Relaxed structures from a DFT study of these cases:
- rutile TiO2 with 2 Gd for Ti and 1 O vacancy in 16 formula units; lowest arrangement found, stress-free
- anatase TiO2 with 2 Gd for Ti and 1 O vacancy in 16 formula units; lowest arrangement found, stress-free
- α-PbO2-type TiO2 with 2 Gd for Ti and 1 O vacancy in 16 formula units; lowest arrangement found, stress-free
- brookite TiO2 with 2 Gd for Ti and 1 O vacancy in 16 formula units; lowest arrangement found, stress-free

They can include metastable forms, forms that only their symmetry keeps from distorting, and reference structures, such as a clean host or a free molecule. Many lattices were held, and may come from another functional. Learned potentials proposed many of the starting structures, and made any amorphous part.

A crystal, started in the rutile structure (Gd2Ti14O31), loosely relaxed in PBEsol with the lattice free:
{"group": "C2", "cell": {"a": 12.131, "b": 13.703, "c": 8.811, "beta": 133.24}, "sites": [["Gd", "2a", 0, 0.2559, 0], ["Gd", "2b", 0, 0.5018, 0.5], ["O", "2a", 0, 0.0897, 0], ["O", "2a", 0, 0.4189, 0], ["O", "2a", 0, 0.906, 0], ["O", "2b", 0, 0.1463, 0.5], ["O", "2b", 0, 0.3358, 0.5], ["O", "2b", 0, 0.667, 0.5], ["O", "2b", 0, 0.8505, 0.5], ["O", "4c", 0.0193, 0.7493, 0.8049], ["O", "4c", 0.024, 0.9997, 0.3035], ["O", "4c", 0.0394, 0.5139, 0.2828], ["O", "4c", 0.0495, 0.241, 0.7985], ["O", "4c", 0.2121, 0.7422, 0.1933], ["O", "4c", 0.2236, 0.0048, 0.7048], ["O", "4c", 0.2327, 0.3387, 0.4719], ["O", "4c", 0.2382, 0.1547, 0.4803], ["O", "4c", 0.2414, 0.5896, 0.9836], ["O", "4c", 0.2446, 0.403, 0.9774], ["O", "4c", 0.2489, 0.4977, 0.7012], ["O", "4c", 0.249, 0.2532, 0.1983], ["Ti", "2a", 0, 0.7761, 0], ["Ti", "2b", 0, 0.0165, 0.5], ["Ti", "4c", 0.1193, 0.7612, 0.5039], ["Ti", "4c", 0.1226, 0.0047, 0.0025], ["Ti", "4c", 0.126, 0.2553, 0.4959], ["Ti", "4c", 0.1396, 0.4812, 0.9993], ["Ti", "4c", 0.2418, 0.7289, 0.0009], ["Ti", "4c", 0.2463, 0.0223, 0.5048]]}

A crystal, started in the rutile structure (2 Gd, 31 O and 14 Ti atoms), loosely relaxed in PBEsol with the lattice free:
47
Lattice="4.7866 4.779 6.0614 4.8183 4.8009 -6.1029 -4.5263 4.541 -6.0785" pbc="T T T"
Gd 0.587 9.217 -9.108
Ti 2.588 7.06 -7.674
O 1.098 8.232 -7.206
Ti 0.109 4.727 -6.094
O 3.406 7.847 -6.114
Gd 4.846 9.579 -6.126
O 1.889 10.706 -6.063
O 3.617 12.576 -6.075
O 1.608 6.019 -5.991
O 3.96 5.658 -4.741
Ti 2.532 6.937 -4.71
O 0.994 3.773 -4.571
O -0.761 5.671 -4.623
O 1.117 8.388 -4.463
O 5.95 8.605 -4.368
O 3.97 10.394 -4.274
Ti 0.343 4.964 -3.131
O 1.752 6.099 -3.083
O 6.445 6.47 -3.066
O 6.336 11.036 -3.11
O -1.629 3.303 -2.959
O 3.268 3.324 -3.042
O 3.577 7.963 -2.997
Ti 4.84 9.336 -3.004
Ti 0.59 9.514 -3.037
O 0.997 3.789 -1.786
O -0.696 5.888 -1.845
Ti 2.41 2.548 -1.587
O 1.174 8.422 -1.609
O 5.91 8.62 -1.488
O 4.046 10.39 -1.481
Ti 2.734 7.148 -1.409
Ti 7.046 7.09 -1.368
O 4.016 5.708 -1.317
O 1.341 1.55 -0.109
O 3.576 8.052 -0.055
Ti 9.479 9.476 -0.106
O 3.153 3.368 0.024
O 1.79 6.196 -0.02
Ti 4.606 4.624 0.085
O 1.253 8.403 1.126
Ti 2.158 2.256 1.309
Ti 7.233 7.288 1.532
O 3.937 5.665 1.625
Ti 2.481 6.949 1.571
O 6.293 6.309 3.043
O 3.835 5.547 4.416

A crystal, started in the rutile structure (2 Gd, 31 O and 14 Ti atoms), relaxed in PBEsol with the lattice free:
47
Lattice="4.5338 4.5182 6.1013 4.4825 4.545 -6.0829 -4.806 4.8166 -6.1225" pbc="T T T"
O 0.623 8.548 -10.63
Gd 2.022 6.551 -7.693
O 0.695 8.512 -7.715
Ti -0.323 4.803 -6.253
Ti -0.055 9.156 -6.267
Ti 4.277 9.165 -6.176
O -3.411 6.197 -6.132
Ti 4.454 4.603 -5.979
O 3.031 7.729 -5.989
O 1.052 6.077 -5.752
O 2.933 12.491 -5.735
Ti 2.085 7.01 -4.552
O 5.255 8.249 -4.584
O 0.735 8.45 -4.586
O 3.356 10.024 -4.642
O 0.803 3.743 -4.508
O -1.143 5.538 -4.542
O 3.561 5.487 -4.546
O 5.634 10.561 -3.496
O -1.435 3.125 -3.306
Ti -0.276 4.679 -3.217
O 5.801 5.985 -3.202
Ti 4.201 9.322 -3.193
Ti 4.427 4.703 -3.054
O 3.103 3.184 -2.977
O 1.246 6.005 -2.991
O 2.991 7.808 -2.97
O 1.053 10.662 -2.974
Ti 0.09 9.02 -2.855
O -1.032 5.419 -1.562
O 3.439 10.235 -1.576
Ti 2.154 2.413 -1.508
O 0.795 3.643 -1.47
O 3.661 5.445 -1.488
Ti 2.187 6.705 -1.525
Gd 6.836 6.978 -1.487
O 5.374 8.715 -1.511
O 0.709 8.194 -1.403
O 3.055 7.79 -0.071
O 3.181 3.224 -0.02
O 1.294 5.987 -0.029
O 5.677 5.927 0.248
Ti 1.915 7.233 1.414
Ti 2.121 2.458 1.476
Ti 6.577 6.929 1.635
O 3.277 3.304 2.724
O 3.725 5.058 4.592

A crystal, started in the rutile structure (2 Gd, 31 O and 14 Ti atoms), relaxed in r2SCAN+rVV10 with the lattice free:
47
Lattice="4.5317 4.5208 6.1225 4.4811 4.5463 -6.1036 -4.7877 4.8019 -6.1429" pbc="T T T"
O 0.642 8.527 -10.669
Gd 2.043 6.57 -7.722
O 0.712 8.518 -7.732
Ti -0.311 4.799 -6.268
Ti -0.042 9.144 -6.271
O -3.391 6.181 -6.153
Ti 4.286 9.157 -6.192
Ti 4.455 4.595 -6.003
O 3.04 7.734 -5.996
O 1.06 6.079 -5.786
O 2.953 12.471 -5.77
O -1.135 5.54 -4.551
O 3.554 5.481 -4.564
Ti 2.101 6.98 -4.564
O 5.257 8.244 -4.603
O 0.745 8.436 -4.596
O 3.359 10.031 -4.648
O 0.821 3.75 -4.533
O 5.65 10.55 -3.498
O -1.411 3.116 -3.334
Ti -0.258 4.673 -3.225
O 5.79 5.982 -3.224
Ti 4.208 9.315 -3.201
Ti 4.426 4.694 -3.062
O 3.107 3.182 -2.988
O 1.252 6.005 -3.001
O 2.999 7.806 -2.985
O 1.066 10.655 -2.987
Ti 0.098 9.014 -2.869
O -1.025 5.402 -1.566
O 3.442 10.235 -1.576
Ti 2.154 2.403 -1.511
O 0.795 3.637 -1.484
O 3.659 5.452 -1.505
Ti 2.197 6.712 -1.528
Gd 6.808 6.961 -1.491
O 5.361 8.704 -1.516
O 0.724 8.188 -1.415
O 3.061 7.788 -0.069
O 3.174 3.232 -0.018
O 1.307 5.976 -0.031
O 5.652 5.934 0.263
Ti 1.927 7.21 1.418
Ti 2.13 2.449 1.483
Ti 6.59 6.929 1.641
O 3.264 3.316 2.744
O 3.732 5.069 4.619

A crystal, started in the rutile structure (2 Gd, 31 O and 14 Ti atoms), relaxed in LDA with the lattice free:
47
Lattice="4.4876 4.4835 6.0518 4.449 4.5064 -6.0399 -4.7273 4.7457 -6.0699" pbc="T T T"
O 0.679 8.468 -10.547
O 0.729 8.407 -7.668
Gd 2.008 6.459 -7.635
Ti -0.316 4.755 -6.157
Ti -0.008 9.057 -6.219
Ti 4.239 9.082 -6.107
O 3.031 7.634 -5.963
Ti 4.435 4.559 -5.946
O 1.049 6.015 -5.699
O 2.964 12.361 -5.672
O 0.776 8.37 -4.566
O 3.315 9.929 -4.608
O 0.803 3.71 -4.492
O 3.535 5.444 -4.51
O -1.138 5.466 -4.504
Ti 2.119 6.91 -4.515
O 5.209 8.174 -4.544
O 5.569 10.474 -3.479
O -1.387 3.057 -3.267
Ti -0.245 4.605 -3.155
O 5.756 5.951 -3.163
Ti 4.176 9.224 -3.142
O 3.089 3.155 -2.966
Ti 4.413 4.657 -3.029
O 1.234 5.949 -2.974
O 1.063 10.547 -2.952
O 2.967 7.735 -2.939
Ti 0.15 8.904 -2.844
Ti 2.149 2.405 -1.504
O 0.787 3.629 -1.495
O -1.018 5.369 -1.545
O 3.629 5.385 -1.476
Ti 2.175 6.627 -1.503
Gd 6.807 6.982 -1.488
O 5.333 8.669 -1.521
O 3.397 10.132 -1.547
O 0.743 8.101 -1.362
O 3.061 7.688 -0.07
O 1.365 1.386 -0.021
O 3.153 3.202 -0.028
O 1.292 5.91 -0.016
O 5.635 5.897 0.209
Ti 1.931 7.146 1.405
Ti 2.113 2.419 1.459
Ti 6.53 6.846 1.609
O 3.271 3.278 2.668
O 3.671 4.962 4.538

A crystal, started in the columbite structure (2 Gd, 31 O and 14 Ti atoms), loosely relaxed in PBEsol with the lattice free:
47
Lattice="4.6176 5.4755 -0.042 4.6465 -5.4996 -0.1088 0.1633 -0.0599 -9.9119" pbc="T T T"
O 3.551 -0.507 -9.725
O 8.387 -0.606 -9.595
O 3.517 -3.443 -9.498
O 3.645 2.209 -9.423
Ti 7.073 -1.864 -8.766
Ti 2.404 -1.729 -8.728
Ti 4.815 0.982 -8.743
Ti 4.57 -4.537 -8.466
O 6.062 -3.48 -7.983
O 5.849 -0.676 -8.012
O 1.158 -0.614 -7.876
O 6.067 2.081 -7.93
O 3.534 -2.108 -7.163
O 3.738 0.643 -7.148
O 8.318 0.629 -7.006
O 3.46 3.383 -7.018
Ti 4.811 -1.011 -6.376
Ti 2.465 1.638 -6.179
Ti 6.983 1.89 -6.222
Ti 4.659 4.473 -6.152
O 6.069 -2.191 -5.564
O 5.932 3.309 -5.558
O 5.939 0.598 -5.489
O 1.236 0.511 -5.201
O 3.925 -0.603 -4.855
O 3.475 -3.411 -4.608
O 8.41 -0.764 -4.602
O 3.501 2.028 -4.65
Ti 6.928 -1.897 -3.889
Ti 4.824 0.902 -3.89
Ti 4.591 -4.546 -3.749
Gd 2.358 -1.452 -3.631
O 5.871 -3.358 -3.184
O 5.845 -0.737 -2.979
O 5.91 2.064 -2.892
O 3.684 0.335 -2.481
O 1.02 -0.291 -2.25
O 3.402 3.218 -2.178
O 8.115 0.585 -2.114
O 3.521 -2.228 -1.896
Ti 4.703 -0.967 -1.325
Ti 6.954 1.766 -1.305
Gd 2.29 1.444 -1.221
Ti 4.359 4.353 -1.196
O 5.62 0.684 -0.492
O 5.901 -2.107 -0.449
O 5.836 3.44 -0.401

A crystal, started in the columbite structure (2 Gd, 31 O and 14 Ti atoms), loosely relaxed in PBEsol with the lattice free:
47
Lattice="4.6932 5.5034 0.0361 4.6182 -5.4412 0.029 -0.07 -0.0064 -9.8477" pbc="T T T"
O 3.471 2.256 -9.539
O 3.529 -0.593 -9.405
O 7.962 -0.485 -9.331
Gd 4.375 -4.126 -8.664
Ti 4.624 1.046 -8.574
Ti 6.938 -1.729 -8.543
Ti 2.244 -1.548 -8.408
O 0.894 -0.568 -7.785
O 5.64 -0.577 -7.742
O 5.901 2.11 -7.707
O 6.05 -3.277 -7.646
O 3.446 -2.186 -7.127
O 3.539 0.627 -7.011
O 3.404 3.429 -6.955
O 8.093 0.666 -6.734
Ti 4.674 -0.933 -6.166
Ti 2.28 1.763 -6.126
Ti 4.534 4.586 -6.084
Ti 6.859 1.799 -6.017
O 5.834 -2.036 -5.289
O 0.974 0.709 -5.333
O 5.615 0.662 -5.253
O 5.94 3.477 -5.333
O 3.544 -0.581 -4.566
O 3.236 -3.384 -4.46
O 3.33 2.128 -4.494
O 8.188 -0.615 -4.414
Ti 2.308 -1.714 -3.765
Ti 4.471 0.962 -3.673
Ti 4.604 -4.493 -3.642
Ti 6.876 -1.692 -3.622
O 1.079 -0.582 -3.032
O 5.777 -3.339 -2.825
O 5.649 -0.521 -2.78
O 5.699 2.263 -2.745
O 3.333 -2.035 -2.115
O 3.529 0.655 -2.056
O 3.114 3.365 -2.108
O 8.262 0.731 -1.95
Ti 6.786 1.632 -1.427
Ti 4.542 -0.98 -1.196
Ti 2.241 1.792 -1.24
Gd 4.824 4.198 -1.088
O 1.219 0.563 -0.42
O 5.638 0.609 -0.38
O 5.679 -2.213 -0.224
O 6.633 2.978 -0.087

A crystal, started in the columbite structure (2 Gd, 31 O and 14 Ti atoms), loosely relaxed in PBEsol with the lattice free:
47
Lattice="4.5967 5.4867 -0.093 4.6708 -5.5478 -0.1017 0.2106 -0.0076 -10.0197" pbc="T T T"
O 8.213 -0.603 -9.771
O 3.618 -0.639 -9.604
O 3.588 -3.358 -9.464
O 3.395 2.111 -9.548
Ti 4.811 -4.527 -8.793
Ti 2.458 -1.829 -8.784
Ti 6.943 -1.841 -8.834
Ti 4.583 0.958 -8.785
O 6.068 -3.418 -8.017
O 1.198 -0.649 -7.966
O 5.965 2.056 -7.99
O 5.797 -0.696 -7.937
O 8.366 0.616 -7.251
O 3.478 3.426 -7.169
O 3.475 -2.137 -7.113
O 3.698 0.644 -7.079
Ti 6.992 1.656 -6.522
Ti 4.844 4.468 -6.429
Ti 4.753 -1.028 -6.34
Ti 2.502 1.837 -6.268
O 5.933 -2.219 -5.647
O 6.088 3.334 -5.622
O 1.35 0.626 -5.418
O 5.895 0.557 -5.372
O 8.709 -0.683 -4.905
O 3.532 -3.471 -4.709
O 3.481 2.094 -4.677
O 3.79 -0.71 -4.617
Ti 4.855 -4.564 -4.061
Ti 2.662 -2.047 -3.975
Gd 7.062 -1.562 -3.803
Ti 4.673 0.991 -3.81
O 5.812 2.351 -3.228
O 5.916 -3.513 -2.971
O 5.712 -0.244 -2.614
O 8.592 0.157 -2.579
O 3.422 -2.03 -2.25
O 3.412 0.652 -2.165
O 3.354 3.268 -1.829
Gd 6.978 1.523 -1.459
Ti 2.254 1.754 -1.263
Ti 4.547 -0.857 -1.194
Ti 4.452 4.498 -1.024
O 5.768 -2.078 -0.454
O 5.834 3.412 -0.463
O 0.903 0.695 -0.362
O 5.39 0.621 -0.259

A crystal, started in the columbite structure (2 Gd, 31 O and 14 Ti atoms), loosely relaxed in PBEsol with the lattice free:
47
Lattice="4.6391 5.4888 0.0917 4.6348 -5.4854 0.0786 -0.1838 -0.0113 -9.8976" pbc="T T T"
O 3.535 -3.216 -9.576
O 3.253 2.236 -9.55
O 3.394 -0.505 -9.289
O 8.019 -0.528 -9.109
Ti 4.527 1.027 -8.651
Ti 4.512 -4.465 -8.57
Ti 2.247 -1.73 -8.558
Ti 7.041 -1.799 -8.24
O 5.571 -0.718 -7.794
O 5.866 -3.4 -7.723
O 0.955 -0.645 -7.747
O 5.831 2.029 -7.708
O 3.51 0.679 -6.953
O 3.295 -2.113 -6.949
O 8.146 0.673 -6.827
O 3.338 3.38 -6.836
Ti 4.52 -0.945 -6.158
Ti 2.232 1.716 -6.103
Ti 6.861 1.776 -6.097
Ti 4.648 4.602 -6.016
O 0.914 0.665 -5.35
O 5.779 -2.107 -5.28
O 5.56 0.676 -5.324
O 5.785 3.379 -5.263
O 3.482 -0.636 -4.575
O 3.194 -3.453 -4.516
O 3.201 2.051 -4.443
O 8.133 -0.73 -4.324
Ti 6.76 -1.82 -3.684
Ti 2.227 -1.728 -3.741
Ti 4.621 0.999 -3.685
Ti 4.432 -4.511 -3.595
O 5.621 -0.534 -3.07
O 1.055 -0.525 -3.04
O 5.639 -3.395 -2.71
O 5.594 2.227 -2.625
O 3.141 -2.167 -2.19
O 3.559 0.566 -2.071
O 8.074 0.648 -1.946
O 7.159 -2.031 -1.643
Ti 2.328 1.582 -1.316
Gd 4.528 4.257 -1.176
Gd 4.805 -1.267 -1.13
Ti 6.934 1.873 -1.121
O 5.769 0.647 -0.267
O 1.112 0.677 -0.322
O 6.121 3.278 -0.073

A crystal, started in the columbite structure (2 Gd, 31 O and 14 Ti atoms), relaxed in PBEsol with the lattice free:
47
Lattice="4.7357 5.4144 0.1188 4.6853 -5.3765 0.1833 -0.3273 0.0627 -9.9978" pbc="T T T"
O 3.326 -0.642 -9.355
O 3.127 2.092 -9.413
O 3.168 -3.316 -9.17
O 8.064 -0.601 -9.237
Ti 6.727 -1.705 -8.563
Ti 4.398 0.969 -8.57
Ti 2.051 -1.67 -8.485
Ti 4.512 -4.454 -8.364
O 0.656 -0.648 -7.8
O 5.708 -3.329 -7.652
O 5.39 -0.652 -7.747
O 5.699 2.089 -7.695
O 2.937 3.469 -6.955
O 3.357 0.754 -6.949
O 2.93 -1.901 -6.821
O 8.144 0.833 -6.636
Ti 4.503 -0.985 -6.064
Ti 2.092 1.793 -6.11
Ti 4.136 4.499 -6.071
Ti 6.635 1.846 -6.043
O 5.636 0.469 -5.433
O 1.041 0.361 -5.304
O 5.32 3.251 -5.328
O 5.26 -2.366 -5.198
O 2.987 2.304 -4.571
O 3.5 -0.475 -4.463
Ti 1.835 -1.169 -4.304
O 8.039 -0.468 -4.237
O 7.086 2.322 -4.118
Gd 4.362 -3.939 -3.528
Gd 4.723 1.238 -3.536
Ti 7.188 -1.694 -3.081
O 1.04 -0.726 -2.773
O 5.748 -0.622 -2.598
O 6.19 -3.243 -2.417
O 3.776 3.106 -2.013
O 3.629 -2.389 -1.738
O 3.575 0.444 -1.739
O 8.188 0.431 -1.61
Ti 4.636 -1.04 -1.072
Ti 2.384 1.661 -1.047
Ti 4.877 4.418 -0.963
Ti 7.337 1.665 -0.572
O 1.062 0.568 -0.281
O 6.13 3.304 -0.179
O 6.081 -2.034 -0.132
O 5.788 0.68 -0.15

A crystal, started in the columbite structure (2 Gd, 31 O and 14 Ti atoms), loosely relaxed in r2SCAN+rVV10 with the lattice free:
47
Lattice="4.729 5.4275 0.1125 4.6806 -5.3914 0.175 -0.3113 0.0609 -10.0025" pbc="T T T"
O 3.332 -0.634 -9.363
O 3.141 2.103 -9.422
O 3.181 -3.313 -9.186
O 8.062 -0.596 -9.248
Ti 6.732 -1.704 -8.574
Ti 4.401 0.974 -8.586
Ti 2.061 -1.664 -8.497
Ti 4.514 -4.46 -8.382
O 0.678 -0.638 -7.805
O 5.409 -0.647 -7.757
O 5.702 -3.331 -7.659
O 5.699 2.1 -7.713
O 3.365 0.743 -6.962
O 2.956 3.465 -6.964
O 2.949 -1.916 -6.825
O 8.139 0.829 -6.653
Ti 4.518 -0.99 -6.071
Ti 2.102 1.782 -6.121
Ti 6.629 1.848 -6.068
Ti 4.145 4.51 -6.084
O 5.64 0.472 -5.441
O 1.052 0.359 -5.306
O 5.327 3.262 -5.343
O 5.299 -2.355 -5.186
O 3.007 2.276 -4.583
O 3.512 -0.495 -4.468
Ti 1.848 -1.181 -4.303
O 8.031 -0.49 -4.258
O 7.078 2.32 -4.122
Gd 4.356 -3.952 -3.543
Gd 4.744 1.24 -3.532
Ti 7.161 -1.732 -3.133
O 1.049 -0.743 -2.77
O 5.75 -0.642 -2.607
O 6.176 -3.27 -2.428
O 3.753 3.125 -2.025
O 3.613 -2.38 -1.748
O 3.569 0.447 -1.745
O 8.193 0.45 -1.61
Ti 4.632 -1.043 -1.081
Ti 2.379 1.662 -1.05
Ti 4.859 4.431 -0.978
Ti 7.324 1.679 -0.588
O 1.062 0.569 -0.276
O 5.78 0.682 -0.165
O 6.11 3.318 -0.177
O 6.066 -2.048 -0.138

A crystal, started in the columbite structure (2 Gd, 31 O and 14 Ti atoms), loosely relaxed in LDA with the lattice free:
47
Lattice="4.714 5.2873 0.1221 4.6887 -5.2719 0.1745 -0.3243 0.0514 -9.8935" pbc="T T T"
O 3.309 -0.613 -9.261
O 7.934 -0.428 -9.266
O 3.155 2.11 -9.338
O 3.204 -3.208 -9.011
Ti 6.681 -1.652 -8.489
Ti 4.346 0.967 -8.451
Ti 2.038 -1.669 -8.421
Ti 4.529 -4.341 -8.293
O 0.608 -0.671 -7.753
O 5.354 -0.649 -7.678
O 5.758 -3.259 -7.609
O 5.702 2.003 -7.604
O 3.364 0.756 -6.871
O 2.925 3.424 -6.923
O 2.876 -1.825 -6.721
O 8.163 0.819 -6.561
Ti 4.461 -0.945 -6.001
Ti 2.09 1.826 -5.999
Ti 6.664 1.777 -5.952
Ti 4.153 4.38 -6.007
O 5.634 0.428 -5.358
O 1.059 0.338 -5.266
O 5.209 -2.367 -5.202
O 5.292 3.133 -5.225
O 2.965 2.357 -4.513
O 3.493 -0.437 -4.41
Ti 1.842 -1.143 -4.263
O 8.029 -0.409 -4.228
O 7.113 2.27 -4.072
Gd 4.405 -3.84 -3.475
Gd 4.687 1.243 -3.488
Ti 7.255 -1.469 -2.92
O 1.04 -0.701 -2.732
O 5.663 -0.642 -2.586
O 6.273 -3.132 -2.412
O 3.853 2.933 -1.955
O 8.034 0.154 -1.765
O 3.516 0.335 -1.741
O 3.662 -2.549 -1.641
Ti 4.575 -1.093 -1.051
Ti 2.395 1.608 -1.057
Ti 4.917 4.212 -0.944
Ti 7.394 1.315 -0.471
O 1.027 0.555 -0.32
O 5.754 0.613 -0.18
O 6.15 3.154 -0.152
O 6.063 -2.008 -0.149

A crystal, started in the brookite structure (2 Gd, 31 O and 14 Ti atoms), loosely relaxed in PBEsol with the lattice free:
47
Lattice="-0.0297 5.3902 5.1098 0.0329 5.5139 -5.241 -9.5292 -0.0031 0.0555" pbc="T T T"
Gd -1.336 5.26 -4.397
O -4.671 6.33 -3.512
Ti -5.979 5.042 -3.385
O -2.318 7.155 -2.974
O -2.493 4.359 -2.735
O -7.02 3.455 -2.398
O -7.284 6.146 -2.392
Ti -0.995 8.868 -2.025
Ti -1.219 3.077 -1.884
Ti -3.55 5.856 -1.896
O -4.915 4.603 -1.704
O -9.346 7.429 -1.739
O -9.214 1.968 -1.608
O -0.085 4.686 -1.096
O -4.655 7.267 -1.021
Ti -8.341 6.146 -0.824
Ti -6.191 3.591 -0.656
Ti -5.925 8.549 -0.735
O -2.247 9.089 -0.698
O -3.134 0.812 -0.275
O -2.473 5.905 -0.342
O -2.027 3.138 -0.196
O -7.367 7.581 0.119
O -6.941 10.347 0.057
O -7.169 2.182 0.157
O -6.958 4.942 0.232
Ti -1.054 4.888 0.497
O -4.841 3.403 0.691
Gd -3.29 7.756 0.786
O -9.117 0.923 0.922
Ti -3.401 2.233 0.862
O -9.395 6.245 0.898
O -5.072 9.003 0.863
O -0.191 8.856 1.514
O -9.471 3.566 1.578
Ti -8.166 2.267 1.81
O -4.555 6.127 1.832
Ti -8.328 7.728 1.857
Ti -6.019 4.92 2.03
O -2.261 4.395 2.066
O -2.239 7.037 2.614
O -7.205 6.085 2.727
O -6.907 3.331 2.766
Ti -3.374 5.471 3.108
O -4.87 4.413 3.512
O -0.031 4.695 4.005
Ti -8.211 5.94 4.443

A crystal, started in the brookite structure (2 Gd, 31 O and 14 Ti atoms), loosely relaxed in PBEsol with the lattice free:
47
Lattice="-0.0157 5.4095 5.1945 -0.0232 5.5261 -5.3183 -9.3508 0.0326 -0.0068" pbc="T T T"
O -9.269 6.337 -4.464
O -4.657 6.419 -3.594
O -2.249 4.5 -3.191
Ti -5.887 5.042 -3.111
O -2.446 7.713 -3.086
O -7.263 6.114 -2.491
O -6.884 3.333 -2.441
Ti -1.148 8.798 -2.119
Ti -1.305 3.327 -1.942
O -9.297 7.423 -1.85
O -9.262 2.057 -1.766
O -4.769 4.446 -1.831
Gd -3.178 6.015 -1.795
O -0.234 4.804 -1.096
Ti -5.939 8.613 -1.055
O -4.62 1.836 -0.952
O -4.688 7.419 -0.925
Ti -5.878 3.156 -0.731
Ti -8.184 5.979 -0.734
O -2.093 8.906 -0.519
O -2.227 3.567 -0.311
O -2.569 0.572 -0.132
O -7.317 7.695 0.005
O -7.166 1.978 0.128
O -6.844 4.871 0.072
O -2.37 6.301 0.205
Ti -1.112 10.293 0.457
O -5.513 9.492 0.561
Ti -1.274 4.99 0.69
Ti -3.573 2.068 0.76
O -4.825 3.541 0.839
O -9.125 6.246 0.914
Gd -3.594 8.14 0.987
O -0.051 3.499 1.547
O -0.045 9.01 1.487
O -4.648 6.261 1.747
Ti -8.132 7.746 1.695
Ti -5.887 4.942 1.817
Ti -8.217 2.172 1.858
O -2.115 4.841 2.42
O -6.873 3.285 2.634
O -7.217 6.028 2.762
O -2.473 7.425 2.75
Ti -3.465 5.844 3.352
O -4.824 4.514 3.451
O -9.314 4.627 4.172
Ti -8.323 6.238 4.248

A crystal, started in the brookite structure (2 Gd, 31 O and 14 Ti atoms), loosely relaxed in PBEsol with the lattice free:
47
Lattice="-0.1516 5.5314 5.2004 -0.0483 5.5804 -5.2529 -9.4941 0.1681 0.0916" pbc="T T T"
O -9.452 6.489 -4.242
O -4.712 6.487 -3.699
Ti -6.029 5.294 -3.392
O -2.248 4.461 -3.084
O -2.472 7.733 -2.996
O -7.11 3.521 -2.397
O -7.395 6.369 -2.377
Ti -1.173 8.86 -2.03
Ti -1.144 3.218 -1.881
O -5.169 4.835 -1.751
Gd -3.39 6.036 -1.82
O -9.331 2.1 -1.669
O -9.463 7.626 -1.613
O -0.134 4.751 -1.075
O -4.799 7.627 -0.897
Ti -6.237 3.678 -0.721
Ti -8.364 6.362 -0.738
Ti -6.027 8.867 -0.693
O -2.217 9.058 -0.499
O -2.604 0.507 -0.16
O -2.061 3.39 -0.209
O -4.741 2.901 -0.068
O -2.363 6.215 0.107
O -7.431 2.349 0.249
O -7.453 7.833 0.183
O -7.221 10.733 0.156
O -6.855 5.052 0.36
Ti -3.287 2.03 0.634
Ti -1.158 4.981 0.604
Ti -1.266 10.398 0.578
O -5.297 9.362 0.949
O -9.278 6.388 1.015
Gd -3.535 8.078 0.997
O -0.248 9.023 1.479
O -9.52 3.711 1.728
O -4.65 6.244 1.819
Ti -8.237 2.384 1.924
Ti -8.419 7.942 1.891
Ti -6.205 5.245 2.183
O -2.183 4.746 2.307
O -6.946 3.513 2.774
O -7.35 6.388 2.922
O -2.634 7.446 2.913
Ti -3.408 5.724 3.185
O -4.969 4.737 3.647
O -0.145 4.708 4.16
Ti -8.393 6.236 4.633

A crystal, started in the brookite structure (2 Gd, 31 O and 14 Ti atoms), loosely relaxed in PBEsol with the lattice free:
47
Lattice="-0.0877 5.4984 5.1649 -0.0233 5.5879 -5.2598 -9.472 0.0927 0.0569" pbc="T T T"
Ti -1.213 5.108 -4.589
O -9.45 6.56 -4.124
O -4.599 6.362 -3.32
O -2.237 4.839 -2.886
Ti -6.09 5.318 -2.918
O -2.532 7.547 -2.406
O -6.93 3.642 -2.34
O -7.294 6.527 -2.313
Ti -1.102 3.31 -1.98
Ti -3.366 5.869 -1.966
Ti -1.301 8.831 -1.817
O -9.283 2.161 -1.69
O -9.401 7.697 -1.603
O -4.856 4.766 -1.531
O -0.071 4.835 -1.006
O -4.768 2.009 -0.946
Ti -6.134 9.04 -0.775
Ti -5.927 3.329 -0.613
Ti -8.349 6.264 -0.581
O -4.731 7.944 -0.463
O -2.006 3.567 -0.346
O -2.523 0.559 -0.226
O -2.591 6.102 -0.152
O -2.215 8.89 -0.11
O -6.987 5.21 0.166
O -7.446 7.974 0.166
O -7.307 2.398 0.413
O -6.548 10.412 0.445
Ti -1.14 4.937 0.71
Ti -3.317 7.541 0.678
Gd -3.403 2.404 0.88
O -5.077 3.781 0.975
O -9.426 6.496 0.983
O -0.134 9.248 1.588
O -0.192 3.609 1.684
O -4.593 6.407 1.675
Ti -6.052 5.204 1.827
Ti -8.254 8.039 1.879
Ti -8.386 2.352 1.956
O -2.339 4.744 2.328
O -2.542 7.633 2.424
O -7.202 6.496 2.518
O -7.121 3.749 2.936
Ti -3.56 5.981 3.279
O -4.925 4.806 3.567
O -0.331 4.669 4.282
Gd -8.075 6.053 4.466

A crystal, started in the brookite structure (2 Gd, 31 O and 14 Ti atoms), loosely relaxed in PBEsol with the lattice free:
47
Lattice="0.1243 5.4615 5.2307 -0.0388 5.5642 -5.339 -9.3616 -0.0716 -0.145" pbc="T T T"
Ti -1.341 4.933 -4.697
O -0.031 6.338 -4.434
O -4.607 6.329 -3.706
Ti -5.923 4.98 -3.325
O -2.552 7.657 -3.04
O -2.199 4.853 -2.928
O -7.176 6.248 -2.625
O -6.864 3.445 -2.477
Ti -3.489 6.01 -2.097
O -9.249 1.954 -2.041
Ti -1.14 3.431 -1.958
Ti -1.214 8.665 -1.911
O -4.741 4.675 -1.772
O 0.006 7.289 -1.749
O -4.666 1.8 -1.053
O -0.02 4.664 -1.076
O -4.544 7.484 -1.096
O -0.216 10.036 -1.048
Ti -8.185 5.977 -0.906
Ti -5.914 3.206 -0.829
Ti -5.858 8.738 -0.65
O -2.561 6.215 -0.505
O -2.181 3.197 -0.423
O -2.575 0.577 -0.182
O -7.213 7.696 -0.175
O -2.145 8.809 -0.196
O -6.771 4.891 -0.036
O -7.191 2.175 0.148
O -6.611 10.295 0.263
Ti -3.443 7.636 0.512
Ti -3.502 2.1 0.712
O -9.057 6.367 0.688
O -4.74 3.522 0.788
Gd -1.339 4.963 0.827
O -4.684 8.948 0.902
O 0.008 9.186 1.512
Ti -8.348 1.848 1.648
Ti -5.789 5.041 1.554
O -4.299 6.154 1.643
Ti -8.105 7.787 1.64
O -0.024 3.454 1.854
O -6.9 6.358 2.194
O -2.247 7.474 2.203
O -2.36 4.69 2.788
O -6.239 4.047 3.082
Ti -3.137 6.284 3.234
Gd -7.816 5.76 4.108
